Relaxed structures: Fm-3m Al(110) on I4/mmm Na3PaF8(110)

4 cells of Al(110) on 1 of Na3PaF8(110), with [1-11] along [1-11]; the film is strained by −4.6% and −4.8% in the plane and +5.5% along its normal. The learned potential PET-MAD placed the film on the substrate, for up to three pairs of terminations. DFT then relaxed up to 6 Å on each side of the interface, with the rest of the substrate held and the rest of the film rigid, and the same atoms of each slab alone.

The interface (36 Al, 40 F, 15 Na and 5 Pa atoms), relaxed in r2SCAN+rVV10:
96
Lattice="6.5617 0 0 -2.1738 6.1912 0 0 0 46.08" pbc="T T F"
F 3.139 2.163 6.549
F 1.254 4 6.545
Na 1.109 6.176 6.735
F 0.127 2.338 8.29
Pa 2.191 3.081 8.289
F 4.251 3.833 8.29
F 2.089 0.761 8.391
F 2.29 5.417 8.393
Na 4.382 6.183 8.588
F 3.224 2.319 10.113
F 1.161 3.847 10.113
Na 5.474 3.09 10.229
Na 1.109 6.183 10.297
F 5.531 0.772 10.427
F -1.138 5.421 10.43
Pa 0 0 12.241
F 2.08 0.733 12.241
F 0.003 2.205 12.241
Na 2.194 3.096 12.241
F 4.385 3.986 12.241
F 2.308 5.458 12.241
F 5.523 0.736 14.042
F -1.135 5.455 14.042
Na 3.281 0 14.139
Na -1.087 3.096 14.139
F 3.232 2.36 14.235
F 1.156 3.831 14.235
Na 0 0 16.036
F 2.191 0.891 16.036
F 0.115 2.362 16.036
Pa 2.194 3.096 16.036
F 4.273 3.829 16.036
F 2.197 5.301 16.036
F 3.232 2.36 17.836
F 1.156 3.831 17.836
Na 3.281 0 17.933
Na -1.087 3.096 17.933
F 5.523 0.736 18.029
F -1.135 5.455 18.029
Pa 6.558 0.003 19.831
Na 2.19 3.098 19.833
F 2.302 5.464 19.846
F 2.08 0.735 19.851
F -0.003 2.212 19.866
F 4.381 3.984 19.869
Na 3.27 0.012 21.719
F 5.506 0.745 21.673
F -1.141 5.464 21.684
Na 5.458 3.105 21.771
F 3.197 2.329 21.907
F 1.174 3.877 21.87
Na 6.531 0.021 23.554
F 0.12 2.43 23.745
Pa 2.163 3.121 23.675
F 2.138 0.883 23.793
F 4.193 3.842 23.763
F 2.152 5.363 23.772
Na 3.244 0.028 25.458
F 3.158 2.295 25.773
F 1.163 3.955 25.773
Al 3.317 2.379 27.582
Al 0.994 3.876 27.581
Al 5.492 0.821 27.743
Al -1.182 5.435 27.742
Al 3.241 0.033 29.046
Al 1.124 1.644 29.076
Al 5.435 3.129 29.135
Al 3.185 4.613 29.077
Al 5.431 0.796 30.606
Al -1.123 5.462 30.605
Al 3.249 2.347 30.652
Al 1.058 3.911 30.651
Al 3.24 0.034 32.134
Al 1.051 1.575 32.129
Al 5.435 3.129 32.133
Al 3.256 4.684 32.129
Al 5.429 0.807 33.673
Al 3.245 2.355 33.673
Al 1.062 3.903 33.673
Al -1.122 5.451 33.673
Al 3.243 0.031 35.16
Al 1.059 1.579 35.16
Al 5.437 3.127 35.16
Al 3.253 4.675 35.16
Al 5.435 0.805 36.638
Al 3.251 2.353 36.638
Al 1.067 3.901 36.638
Al -1.116 5.449 36.638
Al 3.249 0.03 38.146
Al 1.065 1.578 38.146
Al 5.443 3.126 38.146
Al 3.259 4.674 38.146
Al 5.439 0.804 39.611
Al 3.255 2.352 39.611
Al 1.071 3.9 39.611
Al -1.113 5.447 39.611

The slab of I4/mmm Na3PaF8(110) alone (40 F, 15 Na and 5 Pa atoms), relaxed in r2SCAN+rVV10:
60
Lattice="6.5617 0 0 -2.1738 6.1912 0 0 0 33.6" pbc="T T F"
F 3.139 2.163 7.294
F 1.254 4 7.289
Na 1.109 6.176 7.48
F 0.127 2.338 9.034
Pa 2.191 3.081 9.034
F 4.251 3.833 9.034
F 2.089 0.761 9.135
F 2.29 5.417 9.138
Na 4.382 6.183 9.332
F 3.224 2.319 10.858
F 1.161 3.847 10.857
Na 5.474 3.09 10.974
Na 1.109 6.183 11.042
F 5.531 0.772 11.171
F -1.138 5.421 11.175
Pa 0 0 12.986
F 2.08 0.733 12.986
F 0.003 2.205 12.986
Na 2.194 3.096 12.986
F 4.385 3.986 12.986
F 2.308 5.458 12.986
F 5.523 0.736 14.787
F -1.135 5.455 14.787
Na 3.281 0 14.883
Na -1.087 3.096 14.883
F 3.232 2.36 14.98
F 1.156 3.831 14.98
Na 0 0 16.78
F 2.191 0.891 16.78
F 0.115 2.362 16.78
Pa 2.194 3.096 16.78
F 4.273 3.829 16.78
F 2.197 5.301 16.78
F 3.232 2.36 18.581
F 1.156 3.831 18.581
Na 3.281 0 18.677
Na -1.087 3.096 18.677
F 5.523 0.736 18.774
F -1.135 5.455 18.774
Pa 0 0.002 20.569
F 2.079 0.73 20.596
F 0.014 2.206 20.588
F 4.375 3.988 20.589
F 2.309 5.463 20.596
Na 2.194 3.096 20.652
F 5.529 0.76 22.367
F -1.143 5.437 22.369
Na 3.28 0.001 22.534
Na 5.472 3.097 22.602
F 3.215 2.34 22.731
F 1.168 3.853 22.729
Na 6.557 0 24.222
F 2.105 0.795 24.453
F 0.149 2.329 24.509
Pa 2.189 3.095 24.546
F 4.229 3.862 24.512
F 2.273 5.395 24.455
Na 1.1 6.189 26.134
F 3.151 2.196 26.262
F 1.225 3.992 26.262

The strained slab of Fm-3m Al(110) alone (36 Al atoms), relaxed in r2SCAN+rVV10:
36
Lattice="6.5617 0 0 -2.1738 6.1912 0 0 0 25.6" pbc="T T F"
Al 5.428 0.809 6.832
Al 3.244 2.357 6.832
Al 1.06 3.905 6.832
Al -1.124 5.452 6.832
Al 3.238 0.036 8.284
Al 1.054 1.583 8.283
Al 5.432 3.131 8.283
Al 3.248 4.679 8.284
Al 5.426 0.81 9.783
Al 3.242 2.358 9.783
Al 1.058 3.906 9.783
Al -1.126 5.454 9.783
Al 3.235 0.037 11.275
Al 1.051 1.585 11.275
Al 5.429 3.133 11.275
Al 3.245 4.681 11.275
Al 5.421 0.813 12.799
Al 3.238 2.361 12.799
Al 1.054 3.908 12.799
Al -1.13 5.456 12.799
Al 3.235 0.037 14.286
Al 1.051 1.584 14.286
Al 5.429 3.132 14.286
Al 3.245 4.68 14.286
Al 5.427 0.811 15.764
Al 3.243 2.358 15.764
Al 1.059 3.906 15.764
Al -1.124 5.454 15.764
Al 3.241 0.036 17.271
Al 1.057 1.583 17.271
Al 5.434 3.131 17.271
Al 3.251 4.679 17.271
Al 5.431 0.809 18.737
Al 3.247 2.357 18.737
Al 1.063 3.905 18.737
Al -1.121 5.453 18.737
